Relaxed crystal structures

CoSbS3 (Pnma), relaxed in r2SCAN:
{"group": "Pnma", "cell": {"a": 8.502, "b": 3.537, "c": 12.551}, "sites": [["Co", "4c", 0.1565, 0.25, 0.0463], ["Sb", "4c", 0.019, 0.25, 0.6653], ["S", "4c", 0.1831, 0.25, 0.4925], ["S", "4c", 0.2813, 0.25, 0.2067], ["S", "4c", 0.4991, 0.25, 0.5969]]}

CoSbS3 (R-3), relaxed in r2SCAN:
{"group": "R-3", "cell": {"a": 5.925, "c": 21.228}, "sites": [["Co", "6c", 0, 0, 0.3331], ["Sb", "6c", 0, 0, 0.1069], ["S", "18f", 0.3886, -0.0007, 0.0617]]}

Co3IrSb4S4 (R3), relaxed in r2SCAN:
{"group": "R3", "cell": {"a": 8.356, "c": 10.189}, "sites": [["Ir", "3a", 0, 0, 0.017], ["Co", "9b", 0.1552, 0.8114, 0.3315], ["Sb", "3a", 0, 0, 0.3767], ["Sb", "9b", 0.59, 0.6677, 0.5424], ["S", "3a", 0, 0, 0.6252], ["S", "9b", 0.4128, 0.339, 0.4668]]}

ScTaCo2Sb2 (I-42d), relaxed in r2SCAN:
{"group": "I-42d", "cell": {"a": 5.969, "c": 11.941}, "sites": [["Sc", "4a", 0, 0, 0], ["Ta", "4b", 0, 0, 0.5], ["Co", "8d", 0.2704, 0.25, 0.125], ["Sb", "8c", 0, 0, 0.2473]]}

ScHf2TaCo4Sb4 (P-42m), relaxed in r2SCAN:
{"group": "P-42m", "cell": {"a": 6, "c": 6.002}, "sites": [["Sc", "1a", 0, 0, 0], ["Ta", "1d", 0.5, 0.5, 0], ["Hf", "2f", 0.5, 0, 0.5], ["Sb", "1b", 0.5, 0.5, 0.5], ["Sb", "1c", 0, 0, 0.5], ["Sb", "2e", 0.5, 0, 0], ["Co", "4n", 0.2594, 0.2594, 0.2473]]}

Hf2Co2SbAs (I-42d), relaxed in r2SCAN:
{"group": "I-42d", "cell": {"a": 5.912, "c": 11.787}, "sites": [["Sb", "4a", 0, 0, 0], ["As", "4b", 0, 0, 0.5], ["Co", "8d", 0.2576, 0.25, 0.125], ["Hf", "8c", 0, 0, 0.2533]]}
